Relaxed structures from a DFT study of an adlayer of MeCp on Sc/Si-terminated ScSi(010) (axes c < a < b)

They can include metastable forms and reference structures, such as a clean host or a free molecule. Learned potentials proposed many of the starting structures, and made any amorphous part.

A slab (C30H35Sc32Si32), relaxed in rev-vdW-DF2 with the first 32 atoms held:
129
Lattice="10.8048 0 0 -0.896 10.7675 0 0 0 27.5" pbc="T T F"
Sc 0.619 0.673 6
Sc 6.022 0.673 6
Sc 3.096 3.365 6
Sc 8.499 3.365 6
Sc 0.171 6.057 6
Sc 5.574 6.057 6
Sc 2.648 8.749 6
Sc 8.051 8.749 6
Si 3.321 0.673 6.562
Si 8.723 0.673 6.562
Si 0.395 3.365 6.562
Si 5.798 3.365 6.562
Si 2.873 6.057 6.562
Si 8.275 6.057 6.562
Si -0.053 8.749 6.562
Si 5.35 8.749 6.562
Si 4.559 2.019 8.182
Si 9.961 2.019 8.182
Si 1.634 4.711 8.182
Si 7.036 4.711 8.182
Si 4.111 7.403 8.182
Si 9.514 7.403 8.182
Si 1.186 10.095 8.182
Si 6.588 10.095 8.182
Sc 1.858 2.019 8.744
Sc 7.26 2.019 8.744
Sc 4.335 4.711 8.744
Sc 9.738 4.711 8.744
Sc 1.41 7.403 8.744
Sc 6.812 7.403 8.744
Sc 3.887 10.095 8.744
Sc 9.289 10.095 8.744
Sc 4.537 2.037 10.941
Sc 1.613 4.699 10.928
Sc 4.127 7.414 10.911
Sc 6.608 10.102 10.934
Sc 9.941 1.995 10.968
Sc 7.035 4.709 10.968
Sc 9.523 7.382 10.961
Sc 1.186 10.092 10.95
Si 3.897 10.114 11.43
Si 1.825 2.004 11.516
Si 7.251 2.034 11.511
Si 4.333 4.729 11.507
Si 1.408 7.392 11.507
Si 6.824 7.396 11.512
Si 9.31 10.078 11.5
Si 9.726 4.685 11.553
Si 5.972 0.695 13.032
Si 2.704 8.774 13.006
Si 0.599 0.624 13.139
Si 8.471 3.34 13.149
Si 3.047 3.382 13.051
Si 0.168 6.039 13.117
Si 5.572 6.084 13.124
Si 8.121 8.721 13.063
Sc 2.873 6.076 13.61
Sc 3.313 0.707 13.732
Sc 5.379 8.838 13.672
Sc 8.62 0.589 13.775
Sc 0.421 3.305 13.864
Sc 5.669 3.375 13.906
Sc 8.251 6.062 13.902
Sc 0.153 8.7 14.044
H 2.376 1.831 15.357
H 9.019 4.81 15.382
H 3.539 7.249 15.415
H 8.087 7.546 15.383
H 0.107 4.628 15.59
H 8.062 9.897 15.573
H 6.115 8.133 15.656
H 9.998 2.019 15.847
H 2.309 5.917 15.804
H 2.695 9.78 15.797
H 5.939 0.97 15.902
C 4.393 2.547 15.94
C 5.961 9.194 15.945
C 1.716 9.324 15.934
C 5.708 2.024 15.953
C 1.565 7.916 16.048
C 7.075 10.135 15.997
C 3.181 1.724 16.14
C 6.615 3.089 16.128
C 4.497 3.958 16.081
C 8.004 6.749 16.146
C 2.681 6.932 16.061
H 1.141 0.229 16.248
H 7.69 3.004 16.24
C 0.548 3.82 16.201
C 5.858 4.293 16.215
H 3.648 4.614 16.222
C 8.666 5.471 16.19
C 0.463 9.934 16.197
H 3.459 0.683 16.336
H 6.242 5.291 16.399
C 0.214 7.655 16.366
C -0.465 8.896 16.446
C -0.081 2.544 16.484
H -0.22 6.683 16.585
H 9.309 9.013 16.759
H 2.621 2.059 17.03
C 7.764 0.187 17.127
H 3.139 6.81 17.057
C 5.131 9.492 17.061
H 8.385 1.026 17.436
C 1.238 4.195 17.393
H 4.242 8.937 17.359
C 8.7 5.044 17.521
C 7.687 7.087 17.485
H 1.732 5.142 17.584
C 0.288 2.144 17.782
H 7.245 8.025 17.816
C 5.673 10.572 17.775
H 9.092 4.088 17.867
H 10.228 0.15 17.964
C 1.095 3.182 18.33
C 8.1 6.04 18.325
C -0.05 0.904 18.555
H 5.417 1.41 18.643
H 0.862 0.428 18.953
C 5.953 0.495 18.951
H 1.54 3.163 19.325
H 10.118 1.146 19.423
H 4.337 10.61 19.466
H 6.718 0.803 19.68
C 7.896 5.962 19.805
H 7.128 5.215 20.068
H 7.571 6.93 20.214
H 8.822 5.664 20.322

A slab (C30H35Sc32Si32), relaxed in rev-vdW-DF2 with the first 32 atoms held:
129
Lattice="10.8048 0 0 -0.896 10.7675 0 0 0 27.5" pbc="T T F"
Sc 0.619 0.673 6
Sc 6.022 0.673 6
Sc 3.096 3.365 6
Sc 8.499 3.365 6
Sc 0.171 6.057 6
Sc 5.574 6.057 6
Sc 2.648 8.749 6
Sc 8.051 8.749 6
Si 3.321 0.673 6.562
Si 8.723 0.673 6.562
Si 0.395 3.365 6.562
Si 5.798 3.365 6.562
Si 2.873 6.057 6.562
Si 8.275 6.057 6.562
Si -0.053 8.749 6.562
Si 5.35 8.749 6.562
Si 4.559 2.019 8.182
Si 9.961 2.019 8.182
Si 1.634 4.711 8.182
Si 7.036 4.711 8.182
Si 4.111 7.403 8.182
Si 9.514 7.403 8.182
Si 1.186 10.095 8.182
Si 6.588 10.095 8.182
Sc 1.858 2.019 8.744
Sc 7.26 2.019 8.744
Sc 4.335 4.711 8.744
Sc 9.738 4.711 8.744
Sc 1.41 7.403 8.744
Sc 6.812 7.403 8.744
Sc 3.887 10.095 8.744
Sc 9.289 10.095 8.744
Sc 9.922 2.012 10.943
Sc 1.633 4.728 10.905
Sc 4.131 7.405 10.946
Sc 1.184 10.083 10.934
Sc 4.558 2.013 10.953
Sc 7.047 4.697 10.954
Sc 9.533 7.407 10.97
Sc 6.583 10.097 10.98
Si 1.839 2.011 11.419
Si 4.352 4.713 11.483
Si 9.73 4.72 11.526
Si 1.422 7.401 11.486
Si 6.844 7.397 11.522
Si 3.892 10.109 11.52
Si 9.275 10.08 11.512
Si 7.233 2.018 11.565
Si 0.649 0.662 13.018
Si 3.034 3.379 12.969
Si 8.452 3.392 13.119
Si 5.659 5.985 13.063
Si 0.249 6.058 13.116
Si 8.052 8.75 13.119
Si 2.625 8.756 13.055
Si 6.01 0.669 13.169
Sc 0.371 3.314 13.576
Sc 2.985 6.096 13.699
Sc 3.283 0.7 13.763
Sc 5.231 8.667 13.782
Sc 8.815 0.712 13.922
Sc -0.009 8.772 13.862
Sc 5.578 3.345 14.031
Sc 8.458 6.047 13.996
H 5.06 6.852 15.328
H 3.076 2.009 15.471
H 1.193 2.462 15.471
C 3.989 2.58 15.673
H -0.034 3.835 15.682
H 3.022 4.606 15.711
H 1.564 8.277 15.724
H 5.881 9.467 15.667
H 2.966 10.392 15.681
H 1.211 5.879 15.799
C 9.979 1.805 15.879
C 4.513 7.624 15.896
H -0.473 10.747 15.925
C 10.239 0.411 15.976
C 8.574 1.984 16.047
C 0.271 2.813 15.994
H 8.025 2.915 16.028
C 3.89 3.986 15.955
C 7.882 7.153 16.05
C 9.283 7.377 15.975
H 7.097 7.888 15.965
H 9.742 8.365 15.956
C 1.938 10.439 16.09
C 5.082 8.922 16.198
C 1.215 9.191 16.221
C 8.132 10.514 16.229
C 7.999 0.719 16.255
H 6.951 0.537 16.423
C 7.679 5.799 16.361
C 9.949 6.177 16.366
H 8.012 9.462 16.444
C 5.043 2.069 16.485
C 8.95 5.203 16.549
H 6.722 5.316 16.49
H 5.249 1.011 16.595
C 0.584 6.003 16.711
H 9.127 4.201 16.918
C 4.876 4.295 16.905
H 0.606 2.927 17.038
C 3.744 7.273 17.048
C 2.493 0.449 17.242
C 5.596 3.115 17.241
H 3.2 6.344 17.189
H 0.981 6.87 17.249
H 0.74 5.12 17.346
H 5.02 5.267 17.369
C 0.483 9.251 17.427
H 2.873 1.434 17.502
C 4.668 9.298 17.479
H -0.185 8.494 17.836
C 3.832 8.283 18.007
H 4.938 10.216 18.002
C 0.687 10.507 18.03
H 7.108 2.057 18.379
C 6.573 3.015 18.372
H 7.316 3.826 18.362
H 10.675 0.631 18.997
C 0.879 0.254 19.247
H 6.028 3.101 19.328
C 3.176 8.292 19.352
H 2.542 7.404 19.49
H 2.541 9.181 19.485
H 1.437 1.08 19.714
H -0.15 10.232 20.003
H 3.926 8.295 20.16
